Relaxed point defects in Cu2ZnGeS4 (I-42m)

Each is one defect in a periodic cell, named by the atoms that it adds and removes. Nearby atoms may have rearranged, and its site needn't be the most stable one. Unless it was free, the lattice is the bulk crystal's, which may come from another functional.

Os in place of one Cu atom (Cu11Ge6OsS24Zn6, charge +1, atomic moments summing to 1.6 μB), loosely relaxed in r2SCAN:
48
Lattice="2.6401 -7.9202 -5.3136 2.6401 7.9202 -5.3136 7.9202 -2.6401 5.3136" pbc="T T T"
Cu 5.281 -2.619 -7.968
Os 5.301 2.6 -7.985
S 6.563 -3.986 -6.685
S 3.991 -1.283 -6.672
S 9.218 -1.262 -6.714
S 4.003 3.924 -6.695
S 6.559 1.313 -6.608
Ge 5.299 -5.291 -5.359
Zn 7.915 -2.648 -5.329
Ge 5.25 -0.052 -5.252
S 6.559 -6.546 -3.973
S 9.297 -4.002 -3.995
S 4.024 -3.946 -3.983
S 11.796 -1.325 -3.986
S 9.286 1.248 -3.965
S 4 6.558 -3.969
S 6.578 -1.305 -3.938
S 4.002 1.273 -3.934
S 6.57 4.008 -3.933
Cu 7.923 -5.252 -2.682
Cu 5.217 -7.846 -2.648
Cu 10.536 -2.658 -2.647
Cu 5.285 -2.641 -2.622
Cu 2.632 -0.003 -2.638
Cu 7.923 -0.014 -2.642
Cu 5.288 2.64 -2.649
Cu 10.579 2.589 -2.645
Cu 7.925 5.301 -2.62
S 9.199 -6.626 -1.371
S 1.336 1.366 -1.362
S 6.64 1.35 -1.356
S 9.218 3.9 -1.38
S 6.643 -3.932 -1.341
S 9.191 -1.378 -1.342
S 3.929 -1.346 -1.347
Ge 7.892 -7.911 -0.064
Zn 10.514 -5.238 -0.031
Ge 2.678 -2.633 0.018
Ge 7.911 -2.644 0.016
Zn 10.537 -0.062 0.03
Zn 0.029 -0.037 -0.037
Zn 5.299 -0.003 0.006
Ge 7.929 2.621 -0.015
Zn 5.326 -5.233 0.067
S 9.227 1.374 1.339
S 9.194 -3.915 1.367
S 6.648 -1.358 1.363
Cu 7.928 0.029 2.636

Os in place of one Cu atom (Cu11Ge6OsS24Zn6, charge -1), loosely relaxed in r2SCAN:
48
Lattice="2.6401 -7.9202 -5.3136 2.6401 7.9202 -5.3136 7.9202 -2.6401 5.3136" pbc="T T T"
Zn 5.414 -0.042 -10.487
Cu 5.392 -2.558 -8.062
S 6.52 1.467 -6.84
S 6.611 -3.962 -6.714
S 4.02 -1.298 -6.688
S 9.268 -1.186 -6.698
S 3.414 3.85 -6.411
Zn 7.952 -2.602 -5.376
Ge 5.281 0.067 -5.386
Ge 5.335 -5.233 -5.332
Zn 2.672 -2.632 -5.301
Ge 10.594 -0.009 -5.274
Zn 7.925 2.587 -5.306
S 4.176 6.427 -4.125
S 6.595 -6.513 -3.957
S 9.313 -3.926 -3.986
S 6.62 -1.206 -4.047
S 9.269 1.259 -3.973
S 6.648 3.949 -3.952
S 4.052 -3.943 -3.903
S 4.013 1.274 -3.932
S 11.967 -1.137 -3.841
Cu 5.19 -7.915 -2.782
Cu 7.956 -5.223 -2.675
Cu 10.638 -2.574 -2.672
Cu 5.388 -2.523 -2.706
Cu 5.323 2.64 -2.658
Cu 2.655 0.002 -2.616
Cu 7.942 -0.015 -2.618
Cu 10.591 2.612 -2.628
Cu 7.91 5.301 -2.609
Os 2.559 -4.763 -2.342
S 6.6 -3.946 -1.37
S 4.044 -1.278 -1.372
S 9.188 -6.604 -1.31
S 9.135 -1.463 -1.312
S 1.378 1.362 -1.32
S 6.675 1.367 -1.319
S 9.229 3.975 -1.302
Ge 2.917 -3.141 -0.503
Ge 7.855 -2.725 0.026
Zn 5.301 0.016 0.037
Ge 7.947 2.66 0.022
Zn 10.235 -0.221 0.286
S 9.205 -3.938 1.398
S 6.654 -1.375 1.378
S 9.11 1.417 1.502
Cu 7.875 -0.029 2.75

Os in place of one Cu atom (Cu11Ge6OsS24Zn6, charge -3), loosely relaxed in r2SCAN:
48
Lattice="2.6401 -7.9202 -5.3136 2.6401 7.9202 -5.3136 7.9202 -2.6401 5.3136" pbc="T T T"
Os 4.702 2.691 -8.323
Cu 5.34 -2.623 -7.952
Cu 7.897 0.107 -7.842
S 6.319 1.552 -7.007
S 6.71 -3.936 -6.705
S 3.841 4.033 -6.719
S 4.075 -1.296 -6.597
S 9.352 -1.041 -6.515
Zn 7.747 2.594 -5.466
Zn 8.066 -2.536 -5.364
Ge 5.273 -5.139 -5.322
Ge 5.514 0.037 -5.301
Zn 2.671 2.593 -5.289
Ge 5.276 5.247 -5.308
S 11.925 -1.825 -4.199
S 6.531 -6.537 -3.993
S 9.291 -4.026 -3.967
S 4.018 1.287 -3.958
S 9.037 1.359 -4.014
S 6.623 4.026 -3.971
S 3.736 -3.995 -3.857
S 4.096 6.568 -3.927
S 6.611 -1.529 -3.847
Cu 7.88 -5.28 -2.698
Cu 7.884 -0.079 -2.665
Cu 2.649 0.006 -2.679
Cu 5.32 2.639 -2.707
Cu 10.384 2.68 -2.745
Cu 5.18 -2.774 -2.611
Cu 10.632 -2.667 -2.575
Cu 7.791 5.446 -2.563
S 9.223 -6.552 -1.376
S 1.383 1.381 -1.386
S 9.103 3.928 -1.416
S 6.625 -3.961 -1.333
S 9.233 -1.384 -1.344
S 3.927 -1.348 -1.349
S 6.64 1.326 -1.341
Zn 0.228 -0.225 -0.179
Zn 10.572 -5.223 -0.059
Ge 7.892 -2.64 -0.002
Zn 5.248 0.028 0.013
Ge 7.923 2.633 0.003
Ge 8.328 -7.628 0.5
S 9.166 -3.907 1.359
S 6.623 -1.341 1.355
S 9.232 1.38 1.352
Cu 7.907 0.032 2.669

Os in place of one Cu atom (Cu11Ge6OsS24Zn6, charge -2, atomic moments summing to 0.8 μB), loosely relaxed in r2SCAN:
48
Lattice="2.6401 -7.9202 -5.3136 2.6401 7.9202 -5.3136 7.9202 -2.6401 5.3136" pbc="T T T"
Os 4.699 2.584 -8.244
Cu 5.339 -2.64 -7.974
Cu 7.91 0.061 -7.831
S 6.353 1.42 -6.835
S 6.692 -3.939 -6.699
S 3.91 4.058 -6.701
S 4.023 -1.331 -6.627
S 9.381 -1.057 -6.508
Zn 8.052 -2.516 -5.392
Ge 5.315 0.018 -5.354
Ge 5.277 -5.161 -5.3
Zn 2.646 -2.627 -5.314
Zn 2.66 2.641 -5.325
Ge 5.309 5.259 -5.298
S 11.916 -1.873 -4.177
S 6.515 -6.553 -3.964
S 9.25 -4.03 -3.977
S 6.536 -1.311 -3.972
S 4.024 1.292 -3.981
S 9.128 1.358 -3.999
S 6.641 4.019 -3.979
S 4.094 6.563 -3.941
S 3.753 -4.064 -3.834
Cu 7.871 -5.29 -2.674
Cu 5.186 -2.695 -2.709
Cu 2.654 0.016 -2.679
Cu 7.897 -0.021 -2.667
Cu 5.332 2.648 -2.699
Cu 10.568 -2.684 -2.597
Cu 7.806 5.44 -2.568
S 9.226 -6.559 -1.354
S 6.609 -3.895 -1.398
S 9.212 -1.363 -1.365
S 3.929 -1.339 -1.352
S 1.392 1.392 -1.385
S 9.107 3.919 -1.425
S 6.621 1.335 -1.331
Zn 0.222 -0.228 -0.204
Zn 5.216 -5.303 -0.118
Ge 7.884 -2.625 -0.011
Zn 5.241 0.025 0.03
Ge 7.914 2.643 -0.006
Ge 8.384 -7.671 0.514
S 9.177 -3.887 1.342
S 9.219 1.382 1.347
S 6.625 -1.337 1.36
Cu 7.804 -5.223 2.594
Cu 7.904 0.032 2.675

Os in place of one Cu atom (Cu11Ge6OsS24Zn6, atomic moments summing to 2.3 μB), loosely relaxed in r2SCAN:
48
Lattice="2.6401 -7.9202 -5.3136 2.6401 7.9202 -5.3136 7.9202 -2.6401 5.3136" pbc="T T T"
Cu 5.282 -2.623 -7.964
S 6.587 -3.991 -6.701
S 3.991 -1.291 -6.658
S 9.236 -1.285 -6.7
S 3.934 4.001 -6.66
S 6.597 1.28 -6.648
Ge 5.305 -5.275 -5.349
Zn 7.919 -2.65 -5.329
Ge 5.297 -0.039 -5.285
Ge 10.533 -0.016 -5.35
Zn 2.633 2.598 -5.281
Zn 7.932 2.664 -5.275
Ge 5.262 5.296 -5.301
S 6.58 -6.547 -3.98
S 4.014 -3.967 -3.974
S 9.295 -4.004 -3.984
S 11.819 -1.314 -3.973
S 4.016 1.264 -3.952
S 9.278 1.26 -3.968
S 6.559 4.019 -3.964
S 6.575 -1.322 -3.932
S 3.992 6.585 -3.949
Cu 5.276 -7.882 -2.68
Os 2.634 -5.27 -2.655
Cu 7.929 -5.263 -2.67
Cu 7.928 -0.019 -2.65
Cu 5.3 2.634 -2.676
Cu 10.531 2.641 -2.665
Cu 5.277 -2.658 -2.62
Cu 10.551 -2.651 -2.649
Cu 2.643 -0.003 -2.645
S 9.193 -6.637 -1.354
S 6.643 1.349 -1.36
S 1.35 1.356 -1.358
S 9.192 3.927 -1.355
S 6.644 -3.939 -1.339
S 3.924 -1.357 -1.341
S 9.201 -1.372 -1.336
Zn 10.532 -5.271 -0.015
Ge 7.919 -2.651 0.009
Zn 0.015 -0.008 -0.012
Zn 5.294 -0.005 -0.002
Ge 7.928 2.625 -0.01
S 9.196 -3.918 1.364
S 6.65 -1.362 1.354
S 9.208 1.367 1.354
Cu 5.276 -2.627 2.666
Cu 7.919 0.01 2.658

Os in place of one Cu atom (Cu11Ge6OsS24Zn6, charge +2, atomic moments summing to 0.8 μB), loosely relaxed in r2SCAN:
48
Lattice="2.6401 -7.9202 -5.3136 2.6401 7.9202 -5.3136 7.9202 -2.6401 5.3136" pbc="T T T"
Cu 5.284 -2.628 -7.967
S 6.57 -3.985 -6.681
S 3.988 -1.289 -6.682
S 9.244 -1.267 -6.669
S 4.009 3.945 -6.72
S 6.549 1.241 -6.601
Ge 5.318 -5.316 -5.383
Zn 7.917 -2.659 -5.307
Ge 5.211 -0.084 -5.223
S 6.559 -6.545 -3.967
S 9.327 -3.985 -3.975
S 3.962 -3.942 -4.046
S 4.016 6.539 -3.966
S 6.542 -1.335 -3.914
S 11.893 -1.262 -3.908
S 9.269 1.24 -3.942
S 3.995 1.282 -3.937
S 6.577 3.997 -3.934
Os 2.749 -5.28 -2.659
Cu 7.923 -5.233 -2.698
Cu 10.575 -2.622 -2.676
Cu 2.627 -0.006 -2.65
Cu 5.245 -7.871 -2.646
Cu 5.213 -2.703 -2.645
Cu 7.898 -0.034 -2.635
Cu 5.29 2.639 -2.645
Cu 10.559 2.603 -2.644
Cu 7.924 5.303 -2.617
S 9.188 -6.628 -1.393
S 6.631 -3.938 -1.351
S 9.187 -1.387 -1.351
S 3.919 -1.348 -1.35
S 1.337 1.368 -1.373
S 9.223 3.921 -1.361
S 6.644 1.361 -1.349
Zn 10.438 -5.186 -0.082
Ge 7.902 -7.879 -0.046
Ge 2.7 -2.635 0.026
Ge 7.89 -2.635 0.009
Zn 10.524 -0.064 0.013
Zn 0.058 -0.042 -0.034
Zn 5.301 0.002 0.003
Ge 7.942 2.623 -0.008
Zn 5.339 -5.238 0.069
S 9.239 1.368 1.337
S 9.169 -3.902 1.365
S 6.636 -1.353 1.36
Cu 7.927 0.029 2.626

Os in place of one Cu atom (Cu31Ge16OsS64Zn16, charge +3), relaxed in r2SCAN:
128
Lattice="10.5603 10.5603 0 -10.5603 10.5603 0 0 10.5603 10.6271" pbc="T T T"
Ge 2.621 7.914 0.014
Zn -0.014 10.564 0.006
Zn 5.249 10.559 0.004
Ge -2.633 13.197 0.005
Ge 2.626 13.202 0.001
Zn -5.256 15.829 0.007
Zn 0.013 15.833 0.003
Ge -2.627 18.473 0.007
S -6.621 11.922 1.345
S 3.905 11.913 1.344
S 6.608 14.471 1.343
S 1.314 3.92 1.409
S 3.911 6.614 1.355
S -1.387 6.655 1.364
S -3.928 9.198 1.361
S 1.348 9.196 1.353
S 6.647 9.212 1.35
S -1.362 11.917 1.356
S 9.207 11.894 1.354
S -3.91 14.478 1.352
S 1.358 14.475 1.355
S -1.353 17.193 1.35
S 3.92 17.196 1.36
S 1.372 19.739 1.358
Cu 5.275 7.925 2.632
Cu -2.614 21.116 2.645
Cu 2.614 5.281 2.652
Cu -0.01 7.936 2.659
Cu -7.918 10.589 2.657
Cu -2.641 10.569 2.654
Cu 2.629 10.561 2.654
Cu -5.264 13.209 2.655
Cu -0.003 13.205 2.655
Cu 5.256 13.194 2.653
Cu -2.633 15.846 2.655
Cu 2.64 15.835 2.653
Cu 7.908 15.809 2.656
Cu 0.003 18.464 2.656
Cu 5.279 18.482 2.677
Os -0.007 23.705 2.653
S 3.998 9.274 3.947
S 6.542 11.818 3.947
S 9.279 14.516 3.901
S -3.997 17.125 3.947
S 1.313 22.417 3.946
S 1.279 6.579 3.962
S -1.282 9.286 3.963
S -3.997 11.844 3.957
S 1.277 11.835 3.953
S 3.996 14.548 3.957
S -6.539 14.578 3.951
S -1.28 14.557 3.954
S 1.28 17.104 3.958
S 6.575 17.104 3.955
S -1.274 19.818 3.962
S 3.978 19.843 3.954
Zn -2.637 7.939 5.302
Zn 2.661 7.946 5.319
Ge -5.276 10.571 5.296
Ge 0.001 10.569 5.307
Zn -2.633 13.213 5.306
Zn 2.633 13.185 5.305
Ge -0.006 15.833 5.307
Ge 5.274 15.824 5.302
Ge -5.268 15.87 5.315
Zn -2.655 18.459 5.321
Zn 2.628 18.453 5.303
Ge -5.29 21.097 5.314
Zn -7.83 13.284 5.369
Ge -10.507 15.887 5.36
Ge -0.053 21.066 5.376
Zn -2.719 23.683 5.357
S 1.286 14.556 6.649
S 1.275 9.275 6.654
S -1.286 11.838 6.653
S 4.006 11.83 6.654
S -4.014 14.556 6.654
S 6.573 14.571 6.664
S -6.568 17.121 6.663
S -1.277 17.118 6.659
S 4.014 17.12 6.653
S 9.264 17.117 6.672
S -4 19.832 6.661
S 1.282 19.819 6.683
S 6.541 19.834 6.651
S -1.292 22.4 6.691
S 3.978 22.375 6.674
S 1.28 25.105 6.687
Cu 2.646 10.547 7.95
Cu -2.658 10.563 7.941
Cu 0.003 13.204 7.936
Cu 2.652 15.847 7.938
Cu -2.655 15.857 7.948
Cu 5.255 23.754 7.95
Cu -0.004 7.932 7.964
Cu 5.285 13.199 7.958
Cu -7.913 15.85 7.983
Cu 7.912 15.857 7.996
Cu -5.282 18.483 7.969
Cu -0.003 18.462 7.994
Cu 5.278 18.484 7.967
Cu -2.662 21.114 7.992
Cu 2.633 21.104 7.997
Cu -0.008 23.761 8
S -1.355 14.481 9.241
S 6.618 22.465 9.247
S 1.354 11.91 9.251
S 3.921 14.49 9.267
S -3.926 17.191 9.276
S 1.369 17.166 9.277
S 6.635 17.214 9.283
S -1.365 19.748 9.283
S 3.915 19.732 9.285
S -6.635 19.761 9.275
S 9.181 19.762 9.255
S -3.925 22.486 9.282
S 1.354 22.469 9.283
S -1.363 25.045 9.286
S 3.916 25.03 9.274
S 1.36 27.768 9.28
Ge -2.707 13.258 10.552
Zn -5.311 15.858 10.614
Zn -0.094 15.914 10.585
Ge -7.898 18.471 10.621
Ge -2.668 18.491 10.622
Zn -10.487 21.029 10.562
Zn -5.257 21.106 10.617
Ge -7.878 23.712 10.576
